Relaxed point defects in SrTi3Sb4 (Fmmm)

Each is one defect in a periodic cell, named by the atoms that it adds and removes. Nearby atoms may have rearranged, and its site needn't be the most stable one. Unless it was free, the lattice is the bulk crystal's, which may come from another functional.

One Sr vacancy (Sb24Sr5Ti18), relaxed in r2SCAN:
47
Lattice="0 -10.2102 0 8.8562 5.1051 0 0 -5.1051 12.593" pbc="T T T"
Sb 0 -8.466 0.001
Sb 2.947 -6.843 0.002
Sb 2.947 -3.367 0.002
Sb 0 -1.744 0.001
Sb 5.909 -1.738 0.002
Sb 5.909 1.738 0.002
Sb 5.905 -5.105 1.641
Sb 2.951 0 1.641
Sb 0 -5.105 1.795
Ti 0 -10.21 2.175
Ti 4.428 -7.658 2.236
Ti 2.948 -5.105 2.184
Ti 4.428 -2.553 2.236
Ti 5.908 0 2.184
Ti 1.47 -7.659 2.261
Ti 1.47 -2.551 2.261
Ti 7.386 -2.554 2.261
Ti 7.386 2.554 2.261
Sb 5.909 -8.559 4.437
Sb 2.947 -6.756 4.437
Sb 2.947 -3.454 4.437
Sb 5.909 -1.651 4.437
Sb 0 -11.858 4.463
Sb 0 -8.563 4.463
Sr 2.959 -10.21 4.965
Sr 5.897 -5.105 4.965
Sr 2.822 -5.105 7.524
Sr 6.034 0 7.524
Sr 0 -10.21 7.669
Sb 2.971 -8.578 8.145
Sb 5.885 -6.737 8.145
Sb 5.885 -3.473 8.145
Sb 2.971 -1.632 8.145
Sb 0 -6.796 8.172
Sb 0 -3.414 8.172
Ti 1.485 -12.758 10.35
Ti 1.485 -7.663 10.35
Ti 4.428 -7.658 10.338
Ti 7.372 -7.653 10.35
Ti 4.428 -2.553 10.338
Ti 7.372 -2.558 10.35
Ti 2.96 -10.21 10.416
Ti 0 -5.105 10.412
Ti 5.896 -5.105 10.416
Sb 5.905 -10.21 10.927
Sb 2.951 -5.105 10.927
Sb 0 -10.21 11.029

One Ti vacancy (Sb24Sr6Ti17), relaxed in r2SCAN:
47
Lattice="0 -10.2102 0 8.8562 5.1051 0 0 -5.1051 12.593" pbc="T T T"
Sb 0.078 -8.414 0.031
Sb 2.875 -6.902 0.031
Sb 2.955 -3.35 0.001
Sb 5.896 -1.742 0.003
Sb 5.912 1.742 0.003
Sb 8.853 3.35 0.001
Sb 5.904 -5.105 1.64
Sb 2.996 -0.072 1.62
Sb 8.812 0.072 1.62
Ti 0.035 -10.196 2.142
Ti 2.918 -5.119 2.142
Ti 4.404 -7.679 2.233
Ti 7.404 -2.531 2.233
Ti 5.904 0 2.193
Ti 1.476 -2.553 2.276
Ti 4.434 -2.571 2.266
Ti 7.374 2.571 2.266
Sb 0.131 -8.514 4.349
Sb 2.821 -6.801 4.349
Sb 5.878 -8.546 4.444
Sb 8.842 -6.702 4.45
Sb 2.966 -3.508 4.45
Sb 5.93 -1.664 4.444
Sr 2.977 -10.238 4.959
Sr 5.904 -5.105 4.973
Sr 8.832 0.028 4.959
Sr 0.004 -10.196 7.63
Sr 2.948 -5.12 7.63
Sr 5.904 0 7.652
Sb 2.953 -8.577 8.148
Sb -0.001 -6.738 8.148
Sb 5.909 -6.75 8.149
Sb 5.899 -3.461 8.149
Sb 2.955 -1.646 8.162
Sb 8.853 1.646 8.162
Ti 1.476 -7.658 10.334
Ti 4.428 -7.663 10.334
Ti 7.38 -2.548 10.334
Ti 1.476 -12.763 10.36
Ti 2.948 -10.218 10.436
Ti 7.385 -7.656 10.359
Ti 0.004 -5.098 10.436
Ti 5.904 -5.105 10.408
Ti 4.423 -2.554 10.359
Sb 5.904 -10.21 10.977
Sb 2.964 -5.124 10.966
Sb 8.844 -5.086 10.966

One Sb vacancy (Sb23Sr6Ti18, net moment 1.4 μB), relaxed in r2SCAN:
47
Lattice="0 -10.2102 0 8.8562 5.1051 0 0 -5.1051 12.593" pbc="T T T"
Sb 2.961 -6.842 0.007
Sb 2.946 -3.356 0.023
Sb 0 -1.731 0.017
Sb 5.895 -1.737 0.007
Sb 5.91 1.749 0.023
Sb 0 -5.081 1.636
Sb 5.896 -5.1 1.636
Sb 2.96 0.005 1.636
Ti 0 -10.156 2.171
Ti 1.456 -7.652 2.222
Ti 2.923 -5.106 2.195
Ti 7.4 -2.547 2.222
Ti 5.933 0 2.195
Ti 4.418 -7.676 2.271
Ti 4.438 -2.57 2.271
Ti 1.486 -2.507 2.284
Ti 7.37 2.598 2.284
Sb 0 -11.595 4.466
Sb 5.904 -8.563 4.453
Sb 2.784 -6.847 4.454
Sb 2.952 -3.457 4.453
Sb 6.072 -1.742 4.454
Sr 3.063 -10.277 4.976
Sr 5.793 -5.172 4.976
Sr 0 -4.951 4.981
Sr 2.936 -5.117 7.645
Sr 5.92 -0.011 7.645
Sr 0 -10.253 7.691
Sb 2.948 -8.583 8.149
Sb 0 -6.796 8.127
Sb 0 -3.457 8.147
Sb 5.908 -3.478 8.149
Sb 5.889 -6.751 8.153
Sb 2.967 -1.646 8.153
Ti 1.483 -12.766 10.337
Ti 1.476 -7.658 10.344
Ti 4.423 -7.663 10.343
Ti 7.373 -7.661 10.337
Ti 4.434 -2.558 10.343
Ti 7.38 -2.553 10.344
Ti 2.954 -10.209 10.419
Ti 0 -5.123 10.39
Ti 5.902 -5.104 10.419
Sb 0 -10.207 10.976
Sb 5.903 -10.213 10.958
Sb 2.953 -5.107 10.958
Sb 0 -13.576 12.575
